Relaxed structures: P-3m1 MgCl2(0001) on F-43m ZnTe(100)

10 cells of MgCl2(0001) on 6 of ZnTe(100), with [1-100] along [001]; the film is strained by +1.0% and −2.8% in the plane and +0.9% along its normal. The learned potential PET-MAD placed the film on the substrate, for up to three pairs of terminations. DFT then relaxed up to 6 Å on each side of the interface, with the rest of the substrate held and the rest of the film rigid, and the same atoms of each slab alone.

The interface (80 Cl, 40 Mg, 36 Te and 36 Zn atoms), relaxed in r2SCAN+rVV10:
192
Lattice="4.303 4.303 0 -12.909 12.909 0 0 0 53.76" pbc="T T F"
Zn -0.003 0.005 7.264
Te 0.002 2.439 7.312
Zn -4.306 4.308 7.264
Te 0.004 6.177 7.308
Te -4.301 6.742 7.312
Zn -8.609 8.611 7.264
Te -4.299 10.48 7.308
Te -8.604 11.045 7.312
Te -8.602 14.783 7.308
Zn -2.15 2.154 8.903
Zn -6.453 6.457 8.903
Zn -2.148 6.455 8.901
Zn -10.756 10.76 8.903
Zn -6.45 10.758 8.901
Zn -10.754 15.061 8.901
Te -2.165 4.304 10.439
Te 2.165 4.303 10.438
Te -6.468 8.607 10.439
Te -2.138 8.606 10.438
Te -10.771 12.911 10.439
Te -6.441 12.909 10.438
Zn 0 0 11.963
Zn -4.303 4.303 11.963
Zn 0 4.303 11.963
Zn -8.606 8.606 11.963
Zn -4.303 8.606 11.963
Zn -8.606 12.909 11.963
Te 0 2.151 13.485
Te -4.303 6.455 13.485
Te 0 6.455 13.485
Te -8.606 10.758 13.485
Te -4.303 10.758 13.485
Te -8.606 15.06 13.485
Zn -2.151 2.151 15.006
Zn 2.151 2.151 15.006
Zn -6.455 6.454 15.006
Zn -2.151 6.454 15.006
Zn -10.758 10.758 15.006
Zn -6.455 10.757 15.006
Te -2.151 4.303 16.527
Te 2.152 4.303 16.527
Te -6.455 8.606 16.527
Te -2.151 8.606 16.527
Te -10.758 12.909 16.527
Te -6.455 12.909 16.527
Zn 0 0 18.049
Zn -4.303 4.303 18.049
Zn 0 4.303 18.049
Zn -8.606 8.606 18.049
Zn -4.303 8.606 18.049
Zn -8.606 12.909 18.049
Te -0.01 2.164 19.559
Te 0 6.441 19.559
Te -4.305 6.469 19.562
Te -4.308 10.741 19.562
Te -8.61 10.773 19.562
Te -8.61 15.045 19.56
Zn 2.141 2.142 21.084
Zn -2.148 6.46 21.088
Zn 2.146 6.451 21.097
Zn -6.46 10.754 21.096
Zn -2.156 10.751 21.092
Zn -6.459 15.06 21.092
Te -2.436 4.311 22.662
Te 2.423 4.287 22.661
Te -6.747 8.595 22.669
Te -1.874 8.604 22.676
Te -11.044 12.908 22.671
Te -6.173 12.912 22.668
Zn -4.311 8.599 22.812
Zn -8.608 12.906 22.823
Zn -0.007 4.298 22.866
Cl -0.938 0.949 26.182
Cl -0.087 4.378 26.173
Cl -2.675 6.95 26.17
Cl 0.76 7.806 26.187
Cl -5.234 9.551 26.172
Cl -1.806 10.411 26.17
Cl -7.849 12.112 26.177
Cl -4.388 12.984 26.186
Cl -10.406 14.711 26.167
Cl -6.975 15.546 26.177
Mg -4.115 5.516 27.549
Mg -6.69 8.1 27.549
Mg -11.851 13.263 27.541
Mg -1.535 2.931 27.558
Mg 1.926 3.796 27.55
Mg -0.676 6.382 27.564
Mg -3.243 8.962 27.553
Mg -9.281 10.671 27.562
Mg -5.825 11.545 27.555
Mg -8.417 14.123 27.561
Cl 0.479 2.359 28.933
Cl -2.11 4.933 28.937
Cl 1.33 5.788 28.941
Cl -4.689 7.522 28.936
Cl -1.252 8.384 28.944
Cl -7.266 10.102 28.937
Cl -3.825 10.961 28.943
Cl -9.86 12.681 28.939
Cl -6.419 13.535 28.947
Cl -8.989 16.129 28.94
Cl -0.149 4.32 32.032
Cl 3.294 5.18 32.032
Cl -2.73 6.901 32.032
Cl 0.712 7.762 32.032
Cl -5.312 9.483 32.032
Cl -1.87 10.344 32.032
Cl -7.894 12.065 32.032
Cl -4.452 12.926 32.032
Cl -10.476 14.647 32.032
Cl -7.033 15.507 32.032
Mg -1.59 2.878 33.413
Mg 1.852 3.739 33.413
Mg -4.172 5.46 33.413
Mg -0.73 6.32 33.413
Mg -6.754 8.041 33.413
Mg -3.312 8.902 33.413
Mg -9.336 10.623 33.413
Mg -5.893 11.484 33.413
Mg -11.918 13.205 33.413
Mg -8.475 14.066 33.413
Cl 0.41 2.296 34.791
Cl -2.172 4.878 34.791
Cl 1.27 5.738 34.791
Cl -4.754 7.46 34.791
Cl -1.312 8.32 34.791
Cl -7.336 10.041 34.791
Cl -3.894 10.902 34.791
Cl -9.918 12.623 34.791
Cl -6.475 13.484 34.791
Cl -9.057 16.066 34.791
Cl -0.149 4.32 37.93
Cl 3.294 5.18 37.93
Cl -2.73 6.901 37.93
Cl 0.712 7.762 37.93
Cl -5.312 9.483 37.93
Cl -1.87 10.344 37.93
Cl -7.894 12.065 37.93
Cl -4.452 12.926 37.93
Cl -10.476 14.647 37.93
Cl -7.033 15.507 37.93
Mg -1.59 2.878 39.311
Mg 1.852 3.739 39.311
Mg -4.172 5.46 39.311
Mg -0.73 6.32 39.311
Mg -6.754 8.041 39.311
Mg -3.312 8.902 39.311
Mg -9.336 10.623 39.311
Mg -5.893 11.484 39.311
Mg -11.918 13.205 39.311
Mg -8.475 14.066 39.311
Cl 0.41 2.296 40.689
Cl -2.172 4.878 40.689
Cl 1.27 5.738 40.689
Cl -4.754 7.46 40.689
Cl -1.312 8.32 40.689
Cl -7.336 10.041 40.689
Cl -3.894 10.902 40.689
Cl -9.918 12.623 40.689
Cl -6.475 13.484 40.689
Cl -9.057 16.066 40.689
Cl -0.191 4.278 43.788
Cl 3.252 5.139 43.788
Cl -2.772 6.86 43.788
Cl 0.67 7.721 43.788
Cl -5.354 9.442 43.788
Cl -1.912 10.302 43.788
Cl -7.936 12.024 43.788
Cl -4.494 12.884 43.788
Cl -10.518 14.605 43.788
Cl -7.075 15.466 43.788
Mg -1.632 2.839 45.164
Mg 1.811 3.7 45.164
Mg -4.214 5.421 45.164
Mg -0.771 6.281 45.164
Mg -6.795 8.002 45.164
Mg -3.353 8.863 45.164
Mg -9.377 10.584 45.164
Mg -5.935 11.445 45.164
Mg -11.959 13.166 45.164
Mg -8.517 14.027 45.164
Cl 0.371 2.258 46.553
Cl -2.21 4.84 46.553
Cl 1.232 5.701 46.553
Cl -4.792 7.422 46.553
Cl -1.35 8.283 46.553
Cl -7.374 10.004 46.553
Cl -3.932 10.864 46.553
Cl -9.956 12.585 46.553
Cl -6.513 13.446 46.553
Cl -9.095 16.028 46.553

The strained slab of P-3m1 MgCl2(0001) alone (80 Cl and 40 Mg atoms), relaxed in r2SCAN+rVV10:
120
Lattice="4.303 4.303 0 -12.909 12.909 0 0 0 33.6" pbc="T T F"
Cl -0.094 4.374 6.614
Cl 3.348 5.233 6.614
Cl -2.674 6.955 6.616
Cl 0.768 7.815 6.614
Cl -5.256 9.536 6.615
Cl -1.815 10.397 6.614
Cl -7.838 12.118 6.617
Cl -4.397 12.98 6.617
Cl -10.42 14.698 6.617
Cl -6.977 15.557 6.617
Mg -1.534 2.933 8.003
Mg 1.907 3.794 8.004
Mg -4.117 5.515 8.003
Mg -0.674 6.376 8.003
Mg -6.698 8.096 8.004
Mg -3.256 8.958 8.004
Mg -9.28 10.677 8.005
Mg -5.839 11.539 8.004
Mg -11.862 13.26 8.001
Mg -8.419 14.12 8.007
Cl 0.467 2.349 9.381
Cl -2.115 4.931 9.379
Cl 1.329 5.792 9.38
Cl -4.695 7.513 9.381
Cl -1.254 8.375 9.38
Cl -7.278 10.094 9.382
Cl -3.835 10.957 9.381
Cl -9.86 12.674 9.38
Cl -6.418 13.537 9.382
Cl -9 16.12 9.379
Cl -0.154 4.311 12.465
Cl 3.288 5.172 12.465
Cl -2.736 6.893 12.465
Cl 0.707 7.754 12.465
Cl -5.317 9.475 12.465
Cl -1.875 10.335 12.465
Cl -7.899 12.057 12.465
Cl -4.457 12.917 12.465
Cl -10.481 14.638 12.465
Cl -7.039 15.499 12.465
Mg -1.596 2.87 13.847
Mg 1.847 3.73 13.847
Mg -4.178 5.451 13.847
Mg -0.735 6.312 13.847
Mg -6.759 8.033 13.847
Mg -3.317 8.894 13.847
Mg -9.341 10.615 13.847
Mg -5.899 11.476 13.847
Mg -11.923 13.197 13.847
Mg -8.48 14.057 13.847
Cl 0.404 2.288 15.224
Cl -2.178 4.869 15.224
Cl 1.265 5.73 15.224
Cl -4.76 7.451 15.224
Cl -1.317 8.312 15.224
Cl -7.341 10.033 15.224
Cl -3.899 10.893 15.224
Cl -9.923 12.615 15.224
Cl -6.481 13.475 15.224
Cl -9.063 16.057 15.224
Cl -0.154 4.311 18.363
Cl 3.288 5.172 18.363
Cl -2.736 6.893 18.363
Cl 0.707 7.754 18.363
Cl -5.317 9.475 18.363
Cl -1.875 10.335 18.363
Cl -7.899 12.057 18.363
Cl -4.457 12.917 18.363
Cl -10.481 14.638 18.363
Cl -7.039 15.499 18.363
Mg -1.596 2.87 19.744
Mg 1.847 3.73 19.744
Mg -4.178 5.451 19.744
Mg -0.735 6.312 19.744
Mg -6.759 8.033 19.744
Mg -3.317 8.894 19.744
Mg -9.341 10.615 19.744
Mg -5.899 11.476 19.744
Mg -11.923 13.197 19.744
Mg -8.48 14.057 19.744
Cl 0.404 2.288 21.122
Cl -2.178 4.869 21.122
Cl 1.265 5.73 21.122
Cl -4.76 7.451 21.122
Cl -1.317 8.312 21.122
Cl -7.341 10.033 21.122
Cl -3.899 10.893 21.122
Cl -9.923 12.615 21.122
Cl -6.481 13.475 21.122
Cl -9.063 16.057 21.122
Cl -0.196 4.27 24.221
Cl 3.246 5.131 24.221
Cl -2.778 6.852 24.221
Cl 0.664 7.712 24.221
Cl -5.36 9.433 24.221
Cl -1.917 10.294 24.221
Cl -7.941 12.015 24.221
Cl -4.499 12.876 24.221
Cl -10.523 14.597 24.221
Cl -7.081 15.458 24.221
Mg -1.637 2.83 25.597
Mg 1.805 3.691 25.597
Mg -4.219 5.412 25.597
Mg -0.777 6.273 25.597
Mg -6.801 7.994 25.597
Mg -3.358 8.855 25.597
Mg -9.383 10.576 25.597
Mg -5.94 11.436 25.597
Mg -11.964 13.158 25.597
Mg -8.522 14.018 25.597
Cl 0.366 2.25 26.986
Cl -2.216 4.832 26.986
Cl 1.227 5.692 26.986
Cl -4.798 7.413 26.986
Cl -1.355 8.274 26.986
Cl -7.379 9.995 26.986
Cl -3.937 10.856 26.986
Cl -9.961 12.577 26.986
Cl -6.519 13.438 26.986
Cl -9.101 16.02 26.986

The interface (80 Cl, 40 Mg, 36 Te and 36 Zn atoms), relaxed in r2SCAN+rVV10:
192
Lattice="4.303 4.303 0 -12.909 12.909 0 0 0 56" pbc="T T F"
Te 0.005 6.438 6.73
Te -4.298 10.741 6.73
Te -8.601 15.044 6.73
Zn -1.569 6.461 8.657
Zn 1.576 6.464 8.662
Zn -5.872 10.764 8.657
Zn -2.727 10.767 8.662
Zn -10.175 15.067 8.657
Zn -7.03 15.07 8.662
Te -2.152 4.312 10.053
Te 2.153 4.307 10.051
Te -6.455 8.615 10.053
Te -2.15 8.61 10.051
Te -10.758 12.918 10.053
Te -6.453 12.913 10.051
Zn 0 0.021 11.591
Zn -4.303 4.324 11.591
Zn 0.001 4.281 11.588
Zn -8.606 8.627 11.591
Zn -4.302 8.584 11.588
Zn -8.605 12.887 11.588
Te 0 2.151 13.103
Te -4.303 6.455 13.103
Te 0 6.455 13.103
Te -8.606 10.758 13.103
Te -4.303 10.758 13.103
Te -8.606 15.06 13.103
Zn -2.151 2.151 14.624
Zn 2.151 2.151 14.624
Zn -6.455 6.454 14.624
Zn -2.151 6.454 14.624
Zn -10.758 10.758 14.624
Zn -6.455 10.757 14.624
Te -2.151 4.303 16.145
Te 2.152 4.303 16.145
Te -6.455 8.606 16.145
Te -2.151 8.606 16.145
Te -10.758 12.909 16.145
Te -6.455 12.909 16.145
Zn 0 0 17.667
Zn -4.303 4.303 17.667
Zn 0 4.303 17.667
Zn -8.606 8.606 17.667
Zn -4.303 8.606 17.667
Zn -8.606 12.909 17.667
Te 0 2.151 19.188
Te -4.303 6.455 19.188
Te 0 6.455 19.188
Te -8.606 10.758 19.188
Te -4.303 10.758 19.188
Te -8.606 15.06 19.188
Zn -2.132 6.453 20.699
Zn 2.131 6.455 20.699
Zn -6.433 10.754 20.705
Zn -2.174 10.758 20.705
Zn -10.736 15.059 20.703
Zn -6.476 15.061 20.703
Te -2.153 4.303 22.23
Te 2.156 4.306 22.233
Te -6.457 8.605 22.246
Te -2.16 8.601 22.235
Te -10.756 12.909 22.24
Te -6.451 12.909 22.238
Zn 0.001 0.59 23.642
Zn 0.003 3.735 23.631
Zn -4.309 4.865 23.632
Zn -4.306 8.01 23.648
Zn -8.601 12.334 23.645
Zn -8.608 9.192 23.652
Te -0.002 2.171 25.558
Te -4.304 6.426 25.563
Te -8.61 10.768 25.574
Cl 2.028 2.277 28.928
Cl -4.001 4.003 28.903
Cl -0.556 4.857 28.906
Cl 2.879 5.711 28.934
Cl -3.136 7.456 28.934
Cl -5.721 10.021 28.91
Cl -2.283 10.886 28.918
Cl -11.748 11.748 28.908
Cl -8.304 12.613 28.917
Cl -4.862 13.456 28.921
Mg 0.585 0.834 30.307
Mg -2.001 3.42 30.292
Mg 1.44 4.276 30.309
Mg -4.583 6.004 30.298
Mg -1.135 6.863 30.295
Mg -7.16 8.582 30.299
Mg -3.722 9.451 30.311
Mg -9.747 11.165 30.292
Mg -6.304 12.02 30.297
Mg -8.882 14.61 30.305
Cl -0.003 2.84 31.686
Cl 3.448 3.697 31.693
Cl -2.578 5.419 31.676
Cl 0.858 6.285 31.681
Cl -5.163 8.004 31.688
Cl -1.712 8.865 31.687
Cl -7.745 10.584 31.679
Cl -4.303 11.447 31.689
Cl -10.323 13.161 31.686
Cl -6.881 14.027 31.682
Cl 1.969 2.225 34.783
Cl -0.612 4.807 34.783
Cl 2.83 5.667 34.783
Cl -3.194 7.388 34.783
Cl 0.248 8.249 34.783
Cl -5.776 9.97 34.783
Cl -2.334 10.831 34.783
Cl -8.358 12.552 34.783
Cl -4.915 13.413 34.783
Cl -7.497 15.994 34.783
Mg 0.528 0.783 36.164
Mg -2.054 3.365 36.164
Mg 1.388 4.226 36.164
Mg -4.636 5.947 36.164
Mg -1.194 6.807 36.164
Mg -7.218 8.529 36.164
Mg -3.775 9.389 36.164
Mg -9.8 11.11 36.164
Mg -6.357 11.971 36.164
Mg -8.939 14.553 36.164
Cl -0.054 2.783 37.542
Cl 3.388 3.644 37.542
Cl -2.636 5.365 37.542
Cl 0.806 6.225 37.542
Cl -5.218 7.947 37.542
Cl -1.776 8.807 37.542
Cl -7.8 10.528 37.542
Cl -4.357 11.389 37.542
Cl -10.382 13.11 37.542
Cl -6.939 13.971 37.542
Cl 1.969 2.225 40.681
Cl -0.612 4.807 40.681
Cl 2.83 5.667 40.681
Cl -3.194 7.388 40.681
Cl 0.248 8.249 40.681
Cl -5.776 9.97 40.681
Cl -2.334 10.831 40.681
Cl -8.358 12.552 40.681
Cl -4.915 13.413 40.681
Cl -7.497 15.994 40.681
Mg 0.528 0.783 42.062
Mg -2.054 3.365 42.062
Mg 1.388 4.226 42.062
Mg -4.636 5.947 42.062
Mg -1.194 6.807 42.062
Mg -7.218 8.529 42.062
Mg -3.775 9.389 42.062
Mg -9.8 11.11 42.062
Mg -6.357 11.971 42.062
Mg -8.939 14.553 42.062
Cl -0.054 2.783 43.44
Cl 3.388 3.644 43.44
Cl -2.636 5.365 43.44
Cl 0.806 6.225 43.44
Cl -5.218 7.947 43.44
Cl -1.776 8.807 43.44
Cl -7.8 10.528 43.44
Cl -4.357 11.389 43.44
Cl -10.382 13.11 43.44
Cl -6.939 13.971 43.44
Cl 1.927 2.183 46.538
Cl -0.655 4.765 46.538
Cl 2.788 5.626 46.538
Cl -3.236 7.347 46.538
Cl 0.206 8.208 46.538
Cl -5.818 9.929 46.538
Cl -2.376 10.79 46.538
Cl -8.4 12.511 46.538
Cl -4.957 13.371 46.538
Cl -7.539 15.953 46.538
Mg 0.486 0.744 47.915
Mg -2.096 3.326 47.915
Mg 1.347 4.186 47.915
Mg -4.678 5.908 47.915
Mg -1.235 6.768 47.915
Mg -7.259 8.489 47.915
Mg -3.817 9.35 47.915
Mg -9.841 11.071 47.915
Mg -6.399 11.932 47.915
Mg -8.98 14.514 47.915
Cl -0.092 2.745 49.304
Cl 3.35 3.606 49.304
Cl -2.674 5.327 49.304
Cl 0.768 6.188 49.304
Cl -5.256 7.909 49.304
Cl -1.814 8.77 49.304
Cl -7.838 10.491 49.304
Cl -4.395 11.351 49.304
Cl -10.42 13.072 49.304
Cl -6.977 13.933 49.304
